Relaxed surfaces of Nb6PbTe (P4/nmm)

Miller indices refer to the conventional cell with roughly a = 3.5 Å, c = 26.1 Å. A slab's termination, or an adsorbate's site, needn't be the most stable one. Unless it was free, the lattice is the bulk crystal's, which may come from another functional.

A (001) slab (12 Nb, 2 Pb and 2 Te atoms), relaxed in r2SCAN+rVV10:
16
Lattice="3.4786 0 0 0 3.4786 0 0 0 38.0502" pbc="T T F"
Te 2.609 2.609 7.385
Nb 0.87 0.87 8.851
Nb 2.609 2.609 10.41
Nb 0.87 0.87 11.96
Nb 2.609 2.609 13.43
Pb 0.87 0.87 15.101
Nb 2.609 2.609 16.778
Nb 0.87 0.87 18.23
Nb 2.609 2.609 19.82
Nb 0.87 0.87 21.272
Pb 2.609 2.609 22.949
Nb 0.87 0.87 24.62
Nb 2.609 2.609 26.091
Nb 0.87 0.87 27.641
Nb 2.609 2.609 29.2
Te 0.87 0.87 30.666
